Relaxed surfaces of LiTeSbO6 (R3)

Miller indices refer to the conventional cell with roughly a = 5.0 Å, c = 13.5 Å. A slab's termination, or an adsorbate's site, needn't be the most stable one. Unless it was free, the lattice is the bulk crystal's, which may come from another functional.

A (10-10) slab (7 Li, 42 O, 7 Sb and 7 Te atoms), relaxed in r2SCAN+rVV10 with the first 27 atoms held:
63
Lattice="5.0917 0 0 0 13.4804 0 0 0 23.4177" pbc="T T F"
O 1.676 3.371 10.112
O 3.453 10.035 10.08
Sb 0 2.302 10.258
O 3.211 5.542 10.297
O 1.582 7.865 10.35
Te 0 9.032 10.258
O 1.834 12.358 10.313
Li 0 12.95 10.258
O 3.52 1.048 10.398
O 0.907 1.048 11.55
O 4.222 7.865 11.582
Te 2.546 0.045 11.728
Li 2.546 3.963 11.728
Sb 2.546 6.796 11.728
O 4.38 3.371 11.782
O 0.665 10.035 11.767
O 4.127 12.358 11.82
O 0.974 5.542 11.868
O 3.453 5.542 13.019
O 1.676 12.358 13.052
O 3.211 1.048 13.237
Te 0 4.539 13.198
Li 0 8.456 13.198
Sb 0 11.289 13.198
O 1.582 3.371 13.29
O 1.834 7.865 13.252
O 3.52 10.035 13.338
O 4.486 1.127 6.266
O 0.813 7.547 6.354
Li 1.621 9.222 6.674
Li 0.026 3.064 7.106
O 3.003 10.334 7.207
O 1.471 12.367 7.25
O 1.812 3.595 7.357
Te 0.047 0.003 7.5
O 3.564 5.559 7.451
Sb 5.075 6.691 7.733
O 4.031 12.556 8.651
O 0.723 1.134 8.804
Te 2.532 4.477 8.779
Sb 2.53 11.132 8.813
O 4.147 3.33 8.867
O 1.032 5.673 8.903
O 4.292 7.968 8.879
O 0.835 10.113 8.924
O 0.882 1.004 14.08
O 0.898 10.056 14.498
Sb 2.441 2.212 14.588
O 4.059 3.483 14.562
O 0.767 5.438 14.685
O 4.073 7.782 14.695
Te 2.552 9.081 14.669
O 4.481 12.355 14.762
Te 0.125 0.419 15.627
Sb 0.085 6.788 15.884
O 3.584 1.239 16.005
O 1.634 7.855 16.013
O 1.214 2.333 16.129
O 3.062 10.031 16.125
Li 5.019 3.803 16.355
Li 1.644 11.245 16.45
O 0.951 12.987 16.938
O 4.582 5.655 17.181

A (10-10) slab (11 Li, 66 O, 11 Sb and 11 Te atoms), relaxed in r2SCAN+rVV10 with the first 45 atoms held:
99
Lattice="5.0917 0 0 0 13.4804 0 0 0 29.2971" pbc="T T F"
O 0.907 1.048 11.55
O 4.222 7.865 11.582
Te 2.546 0.045 11.728
Li 2.546 3.963 11.728
Sb 2.546 6.796 11.728
O 4.38 3.371 11.782
O 0.665 10.035 11.767
O 4.127 12.358 11.82
O 0.974 5.542 11.868
O 3.453 5.542 13.019
O 1.676 12.358 13.052
O 3.211 1.048 13.237
Te 0 4.539 13.198
Li 0 8.456 13.198
Sb 0 11.289 13.198
O 1.582 3.371 13.29
O 1.834 7.865 13.252
O 3.52 10.035 13.338
O 4.222 3.371 14.522
O 0.907 10.035 14.489
Sb 2.546 2.302 14.668
O 0.665 5.542 14.706
Te 2.546 9.032 14.668
O 4.38 12.358 14.722
Li 2.546 12.95 14.668
O 0.974 1.048 14.808
O 4.127 7.865 14.76
O 3.453 1.048 15.959
O 1.676 7.865 15.992
Te 0 0.045 16.138
Li 0 3.963 16.138
Sb 0 6.796 16.138
O 1.834 3.371 16.192
O 3.211 10.035 16.176
O 1.582 12.358 16.229
O 3.52 5.542 16.278
O 0.907 5.542 17.429
O 4.222 12.358 17.462
O 0.665 1.048 17.646
Te 2.546 4.539 17.608
Li 2.546 8.456 17.608
Sb 2.546 11.289 17.608
O 4.127 3.371 17.699
O 4.38 7.865 17.662
O 0.974 10.035 17.748
O 4.563 1.004 6.299
O 0.796 7.528 6.44
Li 1.628 9.181 6.793
Li 0.028 2.961 7.163
O 3.081 10.232 7.3
O 1.572 12.35 7.346
O 1.791 3.56 7.395
O 3.521 5.559 7.493
Te 0.128 13.44 7.596
Sb 5.033 6.677 7.806
O 4.121 12.493 8.733
O 0.734 1.188 8.835
Te 2.513 4.444 8.807
O 4.133 3.312 8.898
O 4.255 7.982 8.94
Sb 2.587 11.081 8.865
O 1.007 5.646 8.958
O 0.883 10.061 8.965
O 1.679 3.327 10.186
O 1.872 12.39 10.249
Sb 0.005 2.336 10.326
O 3.213 5.484 10.297
Te 5.086 9.029 10.314
O 3.555 10.162 10.269
O 1.565 7.911 10.417
Li 0.024 12.913 10.393
O 3.56 1.061 10.455
O 1.749 3.265 18.803
O 3.495 10.069 18.874
Sb 0.019 2.362 19.049
O 3.341 5.67 18.953
Te 5.067 9.006 19.019
Li 0.023 13.062 19.006
O 1.536 7.887 19.124
O 3.617 1.036 19.211
O 1.87 12.388 19.156
O 1.082 5.349 19.95
O 0.966 1.155 20.366
Sb 2.481 6.705 20.378
O 4.039 7.99 20.398
Te 2.597 0.135 20.545
O 0.746 9.902 20.522
O 4.497 3.443 20.595
O 4.126 12.326 20.55
Te 0.173 4.962 21.494
Sb 0.135 11.299 21.705
O 3.608 5.767 21.816
O 1.186 6.823 21.907
O 1.682 12.37 21.866
O 3.1 1.087 22.002
Li 5.042 8.36 22.17
Li 1.634 2.269 22.302
O 0.944 4.025 22.818
O 4.639 10.181 23.021
